Relaxed structures from a DFT study of rutile TiO2; (101) film strained 25% of the way to the lattice of MoO2

They can include metastable forms, forms that only their symmetry keeps from distorting, and reference structures, such as a clean host or a free molecule. Many lattices were held, and may come from another functional. Learned potentials proposed many of the starting structures, and made any amorphous part.

A crystal, started in the rutile structure (TiO2), relaxed in PBEsol while clamped as a (101) film:
{"group": "Pc", "cell": {"a": 2.933, "b": 4.656, "c": 5.421, "beta": 122.02}, "sites": [["O", "2a", 0.3249, 0.4426, 0.2967], ["O", "2a", 0.7172, 0.0571, 0.6924], ["Ti", "2a", 0.998, 0.2493, 0.4903]]}

A crystal, started in the rutile structure (16 O and 8 Ti atoms), relaxed in PBEsol while clamped as a (101) film:
24
Lattice="4.6002 4.6564 0.0344 4.6002 -4.6561 0.0344 -4.4882 -0.0004 -5.8985" pbc="T T T"
O 1.534 -3.215 -5.797
O -1.247 -1.42 -5.806
O 3.348 -1.422 -5.776
Ti 0.178 0.094 -5.805
O 1.536 1.447 -5.799
Ti 0.107 4.584 -5.807
O -0.795 0.909 -4.354
Ti 2.335 -2.272 -4.321
O 1.019 -0.884 -4.327
O 3.81 0.906 -4.315
Ti 2.493 2.294 -4.319
O 1.025 3.771 -4.328
O 1.481 -3.213 -2.865
Ti -0.002 0.034 -2.871
O 1.477 1.442 -2.872
O 3.296 -1.419 -2.847
Ti 4.774 -0.01 -2.837
O 3.293 3.237 -2.842
O 3.75 -3.746 -1.38
Ti 2.392 -2.233 -1.391
O 0.966 -0.884 -1.397
O 5.568 -0.885 -1.355
O 3.75 0.907 -1.386
Ti 2.325 2.257 -1.39

A crystal, started in the rutile structure (16 O and 8 Ti atoms), relaxed in r2SCAN+rVV10 while clamped as a (101) film:
24
Lattice="4.5899 4.6499 0.0347 4.5899 -4.6499 0.0347 -4.47 -0.0001 -5.9204" pbc="T T T"
O 1.536 -3.209 -5.82
O -1.234 -1.418 -5.829
O 3.352 -1.419 -5.797
Ti 0.174 0.069 -5.826
O 1.538 1.444 -5.821
Ti 0.127 4.604 -5.827
O -0.789 0.908 -4.369
Ti 2.36 -2.284 -4.337
O 1.026 -0.882 -4.342
O 3.804 0.905 -4.332
Ti 2.469 2.307 -4.336
O 1.03 3.766 -4.342
O 1.478 -3.207 -2.877
O 3.294 -1.417 -2.855
Ti 0.031 0.028 -2.882
O 1.476 1.441 -2.88
O 3.293 3.232 -2.853
Ti 4.739 -0.005 -2.848
O 3.741 -3.743 -1.388
Ti 2.379 -2.257 -1.395
O 0.968 -0.883 -1.4
O 5.56 -0.883 -1.363
O 3.742 0.906 -1.39
Ti 2.332 2.281 -1.394

A crystal, started in the rutile structure (TiO2), relaxed in LDA while clamped as a (101) film:
{"group": "P2_1/c", "cell": {"a": 2.911, "b": 4.617, "c": 5.371, "beta": 121.99}, "sites": [["O", "4e", 0.3039, 0.6928, 0.8015], ["Ti", "2c", 0, 0, 0.5]]}
